Relaxed structures from a DFT study of these cases:
- (1-ethyl-1,4-cyclohexadiene)(ethylbenzene)ruthenium adsorbed on a full inhibitor layer of ethanol (bound by EtOH → C2H5O* + ½ H2; 5.7 per nm²) on bare Ru(0001)
- the reaction [C2H5O]* + Ru(PhEt)(Et-chd) → [C2H5O]Ru(PhEt)* + Et-chd (Ru(PhEt)(Et-chd) = (1-ethyl-1,4-cyclohexadiene)(ethylbenzene)ruthenium) at a full inhibitor layer of ethanol (bound by EtOH → C2H5O* + ½ H2; 5.7 per nm²) on bare Ru(0001)
- the reaction Ru(PhEt)(Et-chd) → Ru(PhEt)* + Et-chd* (Ru(PhEt)(Et-chd) = (1-ethyl-1,4-cyclohexadiene)(ethylbenzene)ruthenium) at a full inhibitor layer of ethanol (bound by EtOH → C2H5O* + ½ H2; 5.7 per nm²) on bare Ru(0001)
- (1-ethyl-1,4-cyclohexadiene)(ethylbenzene)ruthenium adsorbed on a full inhibitor layer of ethanol (bound by EtOH → C2H5O* + ½ H2; 5.7 per nm²), less one molecule per cell, on bare Ru(0001)
- the reaction Ru(PhEt)(Et-chd) → Ru(PhEt)* + Et-chd* (Ru(PhEt)(Et-chd) = (1-ethyl-1,4-cyclohexadiene)(ethylbenzene)ruthenium) at a full inhibitor layer of ethanol (bound by EtOH → C2H5O* + ½ H2; 5.7 per nm²), less one molecule per cell, on bare Ru(0001)
- the reaction [C2H5O]* + Ru(PhEt)(Et-chd) → [C2H5O]Ru(PhEt)* + Et-chd (Ru(PhEt)(Et-chd) = (1-ethyl-1,4-cyclohexadiene)(ethylbenzene)ruthenium) at a full inhibitor layer of ethanol (bound by EtOH → C2H5O* + ½ H2; 5.7 per nm²), less one molecule per cell, on bare Ru(0001)

They can include metastable forms and reference structures, such as a clean host or a free molecule. Learned potentials proposed many of the starting structures, and made any amorphous part.

A slab (C26H55O9Ru101, net moment 1.2 μB), relaxed in r2SCAN+rVV10 with the first 50 atoms held:
191
Lattice="13.485 0 0 -6.7425 11.6784 0 0 0 30" pbc="T T F"
Ru 0 1.557 6
Ru 2.697 1.557 6
Ru 5.394 1.557 6
Ru 8.091 1.557 6
Ru 10.788 1.557 6
Ru -1.349 3.893 6
Ru 1.348 3.893 6
Ru 4.045 3.893 6
Ru 6.742 3.893 6
Ru 9.439 3.893 6
Ru -2.697 6.229 6
Ru 0 6.229 6
Ru 2.697 6.229 6
Ru 5.394 6.229 6
Ru 8.091 6.229 6
Ru -4.046 8.564 6
Ru -1.349 8.564 6
Ru 1.348 8.564 6
Ru 4.045 8.564 6
Ru 6.742 8.564 6
Ru -5.394 10.9 6
Ru -2.697 10.9 6
Ru 0 10.9 6
Ru 2.697 10.9 6
Ru 5.394 10.9 6
Ru 1.348 0.779 8.126
Ru 4.045 0.779 8.126
Ru 6.742 0.779 8.126
Ru 9.439 0.779 8.126
Ru 12.136 0.779 8.126
Ru 0 3.114 8.126
Ru 2.697 3.114 8.126
Ru 5.394 3.114 8.126
Ru 8.091 3.114 8.126
Ru 10.788 3.114 8.126
Ru -1.349 5.45 8.126
Ru 1.348 5.45 8.126
Ru 4.045 5.45 8.126
Ru 6.742 5.45 8.126
Ru 9.439 5.45 8.126
Ru -2.697 7.786 8.126
Ru 0 7.786 8.126
Ru 2.697 7.786 8.126
Ru 5.394 7.786 8.126
Ru 8.091 7.786 8.126
Ru -4.046 10.121 8.126
Ru -1.349 10.121 8.126
Ru 1.348 10.121 8.126
Ru 4.045 10.121 8.126
Ru 6.742 10.121 8.126
Ru 0.009 1.546 10.238
Ru 2.682 1.552 10.24
Ru 8.092 1.563 10.241
Ru -1.348 3.909 10.239
Ru 4.049 3.907 10.236
Ru 0.002 6.226 10.217
Ru 8.104 6.242 10.248
Ru -4.051 8.556 10.241
Ru -1.337 8.567 10.246
Ru 1.342 8.567 10.245
Ru 6.741 8.565 10.218
Ru 5.405 1.548 10.252
Ru 10.774 1.541 10.261
Ru 1.357 3.9 10.266
Ru 6.756 3.888 10.268
Ru 9.431 3.894 10.273
Ru -2.696 6.215 10.273
Ru 2.698 6.218 10.264
Ru 5.384 6.226 10.27
Ru 4.05 8.577 10.264
Ru -5.4 10.913 10.284
Ru -2.693 10.905 10.255
Ru -0.012 10.902 10.274
Ru 2.711 10.902 10.283
Ru 5.386 10.897 10.293
Ru 4.049 0.821 12.295
Ru 6.754 0.785 12.3
Ru 9.42 0.782 12.32
Ru 12.134 0.807 12.309
Ru -0.026 3.09 12.263
Ru 2.75 3.115 12.288
Ru 5.325 3.121 12.295
Ru 10.867 3.115 12.3
Ru 6.763 5.433 12.297
Ru 9.417 5.436 12.31
Ru -1.327 5.476 12.312
Ru 1.334 5.455 12.316
Ru 4.037 5.472 12.297
Ru 0.014 7.746 12.291
Ru -2.723 7.83 12.28
Ru 2.727 7.78 12.282
Ru 5.415 7.779 12.298
Ru 8.05 7.81 12.298
Ru -4.002 10.103 12.291
Ru -1.362 10.102 12.32
Ru 1.322 10.093 12.282
Ru 6.736 10.086 12.304
Ru 1.347 0.764 12.365
Ru 8.092 3.123 12.414
Ru 4.004 10.138 12.401
O -1.216 2.355 13.848
O 7.981 1.535 13.871
O 4.023 2.417 13.886
O 8.144 4.741 13.915
O -0.025 6.215 13.88
O 6.708 8.542 13.865
O -2.724 9.258 13.887
H 3.019 7.952 14.207
O 1.42 0.883 14.346
H 1.294 10.075 14.461
O 3.819 9.833 14.622
H -5.139 10.572 14.838
H 3.85 4.856 14.944
H 6.472 6.277 14.941
H 5.802 0.637 15.007
H 0.811 8.445 14.968
C 2.953 8.795 14.966
H -3.299 5.994 15.082
C 7.594 1.763 15.225
C -0.959 2.5 15.237
C 1.524 9.244 15.157
H 6.787 11.295 15.241
C -5.594 11.51 15.201
C 3.808 2.73 15.259
H 7.105 2.738 15.271
H -2.339 4.117 15.297
C 8.441 4.781 15.306
C -0.083 6.085 15.3
H 4.932 7.001 15.338
C 6.584 8.38 15.271
C -2.835 8.946 15.27
H -0.022 3.051 15.37
H 5.408 4.162 15.389
H 1.552 4.708 15.385
H 8.715 6.906 15.356
H -2.425 7.944 15.43
H 2.734 2.641 15.452
H -0.855 5.355 15.547
H -3.899 8.914 15.528
H 8.996 3.882 15.563
C 4.335 4.107 15.582
C 9.248 6.004 15.646
C 5.996 7.025 15.577
C 6.647 0.703 15.699
H -0.828 1.5 15.664
H 2.027 6.383 15.65
H -0.394 7.047 15.728
H 7.574 8.503 15.725
H 5.944 9.186 15.661
H 0.39 11.413 15.721
H 8.503 1.788 15.836
H 10.478 2.55 15.753
H 4.318 1.975 15.867
C 11.347 3.2 15.852
H 7.503 4.765 15.873
C 1.249 5.646 15.858
H 3.317 8.29 15.873
H -1.039 9.9 15.924
H -2.454 10.958 15.886
C -2.109 9.952 16.119
H 1.364 9.645 16.159
Ru 4.359 10.951 16.276
C 1.645 0.147 16.603
H 2.689 0.457 16.568
H 4.143 4.365 16.628
H 6.138 6.743 16.622
H 6.274 0.935 16.701
H 9.47 6.043 16.718
H -1.984 3.444 16.908
H 1.184 5.495 16.94
H 1.069 0.961 17.051
H -2.286 9.756 17.181
H -5.169 10.944 17.245
H 1.668 11.389 17.493
H 9.882 1.726 17.629
H 3.914 7.124 17.619
C 2.723 11.278 17.703
C 10.294 0.738 17.776
H 2.61 9.123 17.92
C 11.678 0.561 17.987
H 12.346 1.412 17.967
C 3.268 9.983 17.961
H 6.125 8.3 18.142
C 5.463 10.943 18.207
C 4.628 9.801 18.289
H 6.528 10.828 18.361
C 4.284 7.281 18.634
C 5.213 8.483 18.72
H 4.809 6.374 18.935
H 3.422 7.398 19.294
H 5.546 8.598 19.759

A slab (C32H62O8Ru101), relaxed in r2SCAN+rVV10 with the first 50 atoms held:
203
Lattice="13.485 0 0 -6.7425 11.6784 0 0 0 30" pbc="T T F"
Ru 0 1.557 6
Ru 2.697 1.557 6
Ru 5.394 1.557 6
Ru 8.091 1.557 6
Ru 10.788 1.557 6
Ru -1.349 3.893 6
Ru 1.348 3.893 6
Ru 4.045 3.893 6
Ru 6.742 3.893 6
Ru 9.439 3.893 6
Ru -2.697 6.229 6
Ru 0 6.229 6
Ru 2.697 6.229 6
Ru 5.394 6.229 6
Ru 8.091 6.229 6
Ru -4.046 8.564 6
Ru -1.349 8.564 6
Ru 1.348 8.564 6
Ru 4.045 8.564 6
Ru 6.742 8.564 6
Ru -5.394 10.9 6
Ru -2.697 10.9 6
Ru 0 10.9 6
Ru 2.697 10.9 6
Ru 5.394 10.9 6
Ru 1.348 0.779 8.126
Ru 4.045 0.779 8.126
Ru 6.742 0.779 8.126
Ru 9.439 0.779 8.126
Ru 12.136 0.779 8.126
Ru 0 3.114 8.126
Ru 2.697 3.114 8.126
Ru 5.394 3.114 8.126
Ru 8.091 3.114 8.126
Ru 10.788 3.114 8.126
Ru -1.349 5.45 8.126
Ru 1.348 5.45 8.126
Ru 4.045 5.45 8.126
Ru 6.742 5.45 8.126
Ru 9.439 5.45 8.126
Ru -2.697 7.786 8.126
Ru 0 7.786 8.126
Ru 2.697 7.786 8.126
Ru 5.394 7.786 8.126
Ru 8.091 7.786 8.126
Ru -4.046 10.121 8.126
Ru -1.349 10.121 8.126
Ru 1.348 10.121 8.126
Ru 4.045 10.121 8.126
Ru 6.742 10.121 8.126
Ru 0.018 1.544 10.238
Ru 10.772 1.554 10.246
Ru -1.357 3.909 10.238
Ru 9.438 3.889 10.242
Ru 0.004 6.221 10.222
Ru 5.395 6.223 10.248
Ru 8.094 6.226 10.249
Ru -4.044 8.563 10.246
Ru -0.014 10.897 10.238
Ru 2.712 10.888 10.249
Ru 2.689 1.552 10.26
Ru 5.387 1.555 10.254
Ru 8.083 1.569 10.259
Ru 1.364 3.891 10.265
Ru 4.045 3.897 10.269
Ru 6.741 3.892 10.258
Ru -2.7 6.227 10.268
Ru 2.702 6.21 10.273
Ru -1.342 8.575 10.268
Ru 1.337 8.564 10.265
Ru 4.057 8.579 10.264
Ru 6.737 8.559 10.26
Ru -5.384 10.908 10.254
Ru -2.692 10.898 10.252
Ru 5.386 10.895 10.261
Ru 4.041 0.801 12.293
Ru 6.75 0.785 12.308
Ru 9.382 0.766 12.306
Ru 12.112 0.824 12.272
Ru -0.028 3.083 12.28
Ru 2.731 3.126 12.307
Ru 5.368 3.054 12.299
Ru 10.834 3.089 12.299
Ru 8.101 3.16 12.322
Ru 1.349 5.439 12.33
Ru 4.011 5.414 12.339
Ru 9.415 5.437 12.306
Ru -1.322 5.466 12.299
Ru 0.012 7.747 12.302
Ru -2.738 7.79 12.294
Ru 2.689 7.803 12.282
Ru 5.398 7.768 12.297
Ru 8.129 7.815 12.284
Ru -4.05 10.095 12.281
Ru 6.763 10.095 12.289
Ru 1.333 10.154 12.284
Ru 1.336 0.744 12.359
Ru 6.758 5.447 12.389
Ru -1.384 10.108 12.371
Ru 4.049 10.095 12.373
O -1.348 2.372 13.835
O 5.317 6.245 13.802
O 1.293 11.648 13.84
O 8.289 4.633 13.93
O 0.005 6.073 13.863
H 6.817 10.441 14.249
O 1.086 0.624 14.334
O 4.056 10.018 14.363
O -1.511 10.1 14.366
H 3.4 8.069 14.613
H -2.363 8.215 14.577
H -4.147 10.142 14.744
H -0.609 8.308 14.81
H 2.177 9.314 14.87
C -6.063 11.132 14.94
H -2.888 5.463 15.016
C -1.542 8.865 15.001
C 3.248 9.1 15.027
H 7.426 7.094 15.093
H 10.038 1.687 15.203
C 0.056 5.731 15.249
C 5.462 6.254 15.224
H 2.997 1.225 15.275
H 6.185 1.278 15.322
H 7.75 2.093 15.341
C 12.059 2.363 15.26
H 0.143 4.641 15.319
C 8.681 4.558 15.303
H 6.137 8.284 15.284
C 1.126 11.633 15.259
H 11.205 0.384 15.412
H 2.521 3.654 15.356
H 2.155 6.121 15.432
H 9.095 3.561 15.482
H 5.748 5.243 15.534
H 9.364 6.612 15.532
C -4.905 10.346 15.516
H 0.503 10.767 15.5
H -0.436 2.074 15.631
H -1.643 3.386 15.589
C 6.481 7.298 15.604
C 7.204 1.226 15.713
C 10.974 1.413 15.7
C 9.724 5.591 15.664
H -0.891 6.035 15.707
H 4.482 6.475 15.661
H 6.674 11.35 15.721
H 2.117 11.507 15.703
H 7.784 4.66 15.924
C 1.221 6.405 15.927
H 1.121 7.49 15.879
H -5.231 9.393 15.938
C 3.41 1.826 16.077
C 3.141 3.202 16.127
H -4.426 10.941 16.296
C -1.752 9.002 16.5
C 3.554 9.106 16.519
H 10.029 5.458 16.707
H 6.659 7.313 16.682
H 4.609 8.905 16.701
H -2.706 9.482 16.722
H 7.165 1.274 16.804
H 10.823 1.465 16.782
H -0.951 9.604 16.938
H 3.324 10.087 16.94
H 1.266 6.101 16.977
H -1.741 8.018 16.978
H 2.957 8.358 17.047
H 4.399 0.178 17.089
C 4.196 1.242 17.112
C 3.605 3.974 17.22
H 3.331 5.02 17.296
H -0.491 1.121 17.552
H 0.037 3.558 17.766
H 6.294 5.456 17.973
C 4.772 2.043 18.125
Ru 2.531 2.278 18.133
C 4.456 3.413 18.226
H -5.364 11.374 18.329
C 0.473 2.832 18.447
C -0.073 1.42 18.512
H 7.114 4.052 18.651
C 1.22 0.678 18.766
H 5.385 1.58 18.892
C 6.404 4.851 18.875
H 12.63 1.263 19.278
C 5.053 4.273 19.301
H 4.36 5.084 19.54
C 1.252 3.255 19.555
H 1.431 4.311 19.731
H 6.832 5.481 19.656
H -3.282 11.212 19.719
C 2.014 1.097 19.864
H 5.174 3.68 20.212
C 3.029 0.182 20.489
C 1.457 2.256 20.673
H 3.852 0.774 20.905
H -5.136 10.383 21.202
H 0.551 2.019 21.258
H 2.215 2.617 21.374
C -4.333 11.007 21.599
H -3.589 10.354 22.06
H -4.758 11.636 22.383

A slab (C32H62O8Ru101), relaxed in r2SCAN+rVV10 with the first 50 atoms held:
203
Lattice="13.485 0 0 -6.7425 11.6784 0 0 0 30" pbc="T T F"
Ru 0 1.557 6
Ru 2.697 1.557 6
Ru 5.394 1.557 6
Ru 8.091 1.557 6
Ru 10.788 1.557 6
Ru -1.349 3.893 6
Ru 1.348 3.893 6
Ru 4.045 3.893 6
Ru 6.742 3.893 6
Ru 9.439 3.893 6
Ru -2.697 6.229 6
Ru 0 6.229 6
Ru 2.697 6.229 6
Ru 5.394 6.229 6
Ru 8.091 6.229 6
Ru -4.046 8.564 6
Ru -1.349 8.564 6
Ru 1.348 8.564 6
Ru 4.045 8.564 6
Ru 6.742 8.564 6
Ru -5.394 10.9 6
Ru -2.697 10.9 6
Ru 0 10.9 6
Ru 2.697 10.9 6
Ru 5.394 10.9 6
Ru 1.348 0.779 8.126
Ru 4.045 0.779 8.126
Ru 6.742 0.779 8.126
Ru 9.439 0.779 8.126
Ru 12.136 0.779 8.126
Ru 0 3.114 8.126
Ru 2.697 3.114 8.126
Ru 5.394 3.114 8.126
Ru 8.091 3.114 8.126
Ru 10.788 3.114 8.126
Ru -1.349 5.45 8.126
Ru 1.348 5.45 8.126
Ru 4.045 5.45 8.126
Ru 6.742 5.45 8.126
Ru 9.439 5.45 8.126
Ru -2.697 7.786 8.126
Ru 0 7.786 8.126
Ru 2.697 7.786 8.126
Ru 5.394 7.786 8.126
Ru 8.091 7.786 8.126
Ru -4.046 10.121 8.126
Ru -1.349 10.121 8.126
Ru 1.348 10.121 8.126
Ru 4.045 10.121 8.126
Ru 6.742 10.121 8.126
Ru 0.016 1.555 10.235
Ru -1.352 3.907 10.243
Ru 4.053 3.896 10.221
Ru 6.735 3.877 10.245
Ru -0.001 6.229 10.222
Ru 8.1 6.243 10.242
Ru -4.059 8.559 10.235
Ru -1.334 8.565 10.246
Ru -2.695 10.911 10.242
Ru 2.712 10.894 10.248
Ru 2.69 1.565 10.268
Ru 5.401 1.555 10.261
Ru 8.087 1.565 10.257
Ru 10.775 1.56 10.259
Ru 1.364 3.89 10.282
Ru 9.435 3.894 10.254
Ru -2.698 6.217 10.275
Ru 2.702 6.228 10.278
Ru 5.385 6.238 10.27
Ru 1.345 8.568 10.272
Ru 4.053 8.577 10.257
Ru 6.74 8.563 10.26
Ru -5.392 10.903 10.258
Ru -0.005 10.9 10.254
Ru 5.386 10.891 10.264
Ru 1.354 0.734 12.339
Ru 4.044 0.77 12.291
Ru 6.742 0.769 12.325
Ru 9.386 0.769 12.307
Ru 12.109 0.82 12.271
Ru -0.014 3.088 12.299
Ru 2.712 3.116 12.332
Ru 5.372 3.104 12.305
Ru 10.834 3.111 12.31
Ru 8.085 3.155 12.317
Ru 4.052 5.442 12.319
Ru 9.412 5.436 12.311
Ru -1.327 5.476 12.305
Ru 1.301 5.469 12.31
Ru 6.795 5.47 12.303
Ru -2.725 7.819 12.287
Ru 0.011 7.762 12.317
Ru 2.729 7.786 12.307
Ru 5.416 7.771 12.301
Ru 8.056 7.808 12.3
Ru -3.998 10.096 12.299
Ru -1.387 10.097 12.313
Ru 1.329 10.158 12.297
Ru 6.778 10.161 12.324
Ru 4.047 10.093 12.37
O -1.33 2.388 13.845
O 4.128 3.913 13.813
O 8.114 4.684 13.879
O -0.083 6.213 13.861
O -2.689 9.305 13.88
O 1.331 11.662 13.857
O -6.387 11.486 13.98
H 2.984 8.169 14.422
O 3.94 10.018 14.367
H 4.739 8.145 14.728
C 3.827 8.764 14.916
H -4.802 10.532 14.866
H 10.003 1.987 15.244
C 4.326 4.006 15.222
H 8.914 6.86 15.182
C -5.728 11.041 15.153
H 10.952 0.49 15.296
C 12.113 2.29 15.26
C 8.276 4.815 15.286
H 3.597 6.002 15.336
C -0.301 6.158 15.27
C -2.681 9.256 15.301
C 1.241 11.561 15.274
H 6.318 1.242 15.43
H 5.373 4.286 15.389
H -1.378 6.279 15.444
H 7.175 6.657 15.436
H 6.655 9.216 15.36
H 0.674 10.65 15.504
H -1.304 10.872 15.543
H -2.99 11.378 15.545
H -0.458 1.78 15.582
H 7.897 2 15.644
H 4.157 3.01 15.643
H 9.26 4.404 15.55
H 2.355 4.76 15.589
H -0.01 5.157 15.613
H 0.265 8.21 15.552
H -1.964 8.488 15.61
H -3.676 8.94 15.638
H 1.295 0.245 15.747
C 10.89 1.515 15.675
H -1.375 3.308 15.673
C 8.159 6.262 15.704
H 2.252 11.423 15.662
H 7.509 4.205 15.778
C 3.392 5.034 15.801
H 1.565 7.05 15.831
C 7.315 1.103 15.861
C 6.869 10.115 15.947
C -2.302 10.598 15.881
C 0.501 7.226 15.97
H 5.921 10.605 16.171
C 3.542 8.823 16.41
H 2.578 9.298 16.601
H 1.286 2.167 16.666
H 10.788 1.492 16.762
H 8.304 6.366 16.783
H 3.529 7.823 16.847
H 7.225 0.998 16.946
H 3.518 5.114 16.883
H 4.319 9.405 16.907
H 7.355 9.823 16.883
H 0.286 7.231 17.042
H -2.311 10.561 16.975
H 3.582 1.477 17.354
C 1.778 2.661 17.493
H 6.04 3.175 17.524
H 12.946 0.47 17.91
C 3.074 2.283 17.873
H 0.067 3.904 17.985
C 1.092 3.661 18.235
H 3.869 11.47 18.446
C 6.152 3.335 18.598
H 12.113 1.794 18.713
H 6.032 4.404 18.79
C 12.508 0.783 18.864
H 7.168 3.049 18.878
C 3.713 2.913 18.983
H 5.253 1.456 19.179
C 4.627 11.507 19.232
C 1.762 4.379 19.266
H -5.723 10.677 19.267
C 5.11 2.523 19.372
H 5.002 10.491 19.376
C 3.066 4.011 19.626
Ru 1.768 2.157 19.693
H 1.25 5.173 19.797
C 0.089 0.822 19.922
H 10.886 0.14 20.161
C -5.823 11.257 20.188
H -3.573 11.459 20.242
H 5.243 2.672 20.447
H 3.571 4.521 20.44
C 2.233 0.238 20.544
C 0.067 1.784 20.965
H -0.709 2.545 20.978
H 7.254 10.583 20.962
C 2.208 1.209 21.575
H 3.124 1.506 22.074
C 0.865 1.489 22.217
H 0.469 0.665 22.835
H 0.923 2.376 22.85

A slab (C16H40O8Ru100), relaxed in r2SCAN+rVV10 with the first 50 atoms held:
164
Lattice="13.485 0 0 -6.7425 11.6784 0 0 0 25" pbc="T T F"
Ru 0 1.557 6
Ru 2.697 1.557 6
Ru 5.394 1.557 6
Ru 8.091 1.557 6
Ru 10.788 1.557 6
Ru -1.349 3.893 6
Ru 1.348 3.893 6
Ru 4.045 3.893 6
Ru 6.742 3.893 6
Ru 9.439 3.893 6
Ru -2.697 6.229 6
Ru 0 6.229 6
Ru 2.697 6.229 6
Ru 5.394 6.229 6
Ru 8.091 6.229 6
Ru -4.046 8.564 6
Ru -1.349 8.564 6
Ru 1.348 8.564 6
Ru 4.045 8.564 6
Ru 6.742 8.564 6
Ru -5.394 10.9 6
Ru -2.697 10.9 6
Ru 0 10.9 6
Ru 2.697 10.9 6
Ru 5.394 10.9 6
Ru 1.348 0.779 8.126
Ru 4.045 0.779 8.126
Ru 6.742 0.779 8.126
Ru 9.439 0.779 8.126
Ru 12.136 0.779 8.126
Ru 0 3.114 8.126
Ru 2.697 3.114 8.126
Ru 5.394 3.114 8.126
Ru 8.091 3.114 8.126
Ru 10.788 3.114 8.126
Ru -1.349 5.45 8.126
Ru 1.348 5.45 8.126
Ru 4.045 5.45 8.126
Ru 6.742 5.45 8.126
Ru 9.439 5.45 8.126
Ru -2.697 7.786 8.126
Ru 0 7.786 8.126
Ru 2.697 7.786 8.126
Ru 5.394 7.786 8.126
Ru 8.091 7.786 8.126
Ru -4.046 10.121 8.126
Ru -1.349 10.121 8.126
Ru 1.348 10.121 8.126
Ru 4.045 10.121 8.126
Ru 6.742 10.121 8.126
Ru 0.016 1.556 10.232
Ru -1.354 3.906 10.243
Ru 4.053 3.895 10.223
Ru 6.734 3.878 10.246
Ru -0.003 6.228 10.221
Ru 8.098 6.242 10.243
Ru -4.06 8.559 10.236
Ru -1.334 8.566 10.243
Ru -2.694 10.91 10.239
Ru 2.712 10.896 10.246
Ru 2.689 1.562 10.263
Ru 5.403 1.558 10.266
Ru 8.088 1.565 10.258
Ru 10.775 1.56 10.259
Ru 1.36 3.89 10.276
Ru 9.436 3.894 10.258
Ru -2.7 6.216 10.278
Ru 2.702 6.226 10.28
Ru 5.382 6.237 10.273
Ru 1.346 8.568 10.271
Ru 4.053 8.577 10.257
Ru 6.739 8.562 10.265
Ru -5.392 10.902 10.257
Ru -0.004 10.9 10.252
Ru 5.386 10.891 10.265
Ru 1.35 0.736 12.334
Ru 4.044 0.77 12.288
Ru 6.745 0.763 12.325
Ru 9.385 0.767 12.31
Ru 12.11 0.82 12.271
Ru -0.02 3.087 12.294
Ru 2.712 3.111 12.32
Ru 5.367 3.107 12.313
Ru 10.833 3.112 12.316
Ru 8.081 3.153 12.317
Ru 4.045 5.428 12.323
Ru 9.41 5.438 12.315
Ru -1.33 5.475 12.306
Ru 1.299 5.468 12.307
Ru 6.795 5.467 12.301
Ru -2.724 7.816 12.286
Ru 0.008 7.759 12.311
Ru 2.727 7.788 12.305
Ru 5.415 7.776 12.303
Ru 8.061 7.807 12.301
Ru -3.996 10.098 12.296
Ru -1.389 10.096 12.307
Ru 1.333 10.153 12.296
Ru 6.782 10.162 12.327
Ru 4.051 10.095 12.365
O -1.303 2.393 13.849
O 4.059 3.868 13.836
O 8.082 4.697 13.873
O -0.097 6.24 13.861
O -2.677 9.325 13.878
O 1.352 11.653 13.857
O -6.372 11.498 13.983
H 3.063 8.082 14.353
O 3.98 9.958 14.372
H 4.845 8.082 14.547
C 3.928 8.673 14.83
H -4.76 10.58 14.857
H 9.028 6.793 15.207
C -5.68 11.094 15.152
C -1.206 2.332 15.266
H 1.901 3.378 15.309
C 4.005 3.78 15.258
C 8.131 4.845 15.286
C -0.34 6.296 15.265
H 7.261 6.812 15.314
C -2.593 9.382 15.297
H -1.268 11.053 15.267
C 1.344 11.624 15.282
H 11.218 0.472 15.379
H 8.106 2.083 15.439
H 2.322 5.093 15.419
H -1.411 6.489 15.407
H 0.344 8.327 15.4
H 6.688 9.291 15.431
H 6.494 1.379 15.498
H -0.224 1.916 15.514
H 4.305 2.763 15.538
H -2.956 11.506 15.465
H 10.204 1.915 15.557
H 9.028 4.325 15.646
H -1.845 8.652 15.62
H 0.735 10.768 15.596
H 2.369 11.442 15.613
H 1.352 0.32 15.708
H -1.261 3.356 15.654
C 2.61 4.09 15.741
H 7.25 4.346 15.709
H 4.736 4.489 15.664
H -0.113 5.311 15.686
C 8.163 6.307 15.67
H -3.562 9.076 15.711
C 7.529 1.241 15.823
C 11.168 1.473 15.816
H 1.566 7.125 15.8
C -2.203 10.769 15.751
C 0.509 7.368 15.901
C 6.948 10.187 16.002
C 3.735 8.595 16.337
H 6.023 10.689 16.286
H 2.807 9.09 16.628
H 3.698 7.554 16.666
H 2.556 4.033 16.832
H 8.231 6.419 16.756
H 4.567 9.089 16.84
H -2.068 10.801 16.836
H 7.568 1.253 16.916
H 11.239 1.396 16.904
H 7.486 9.888 16.906
H 0.274 7.472 16.964
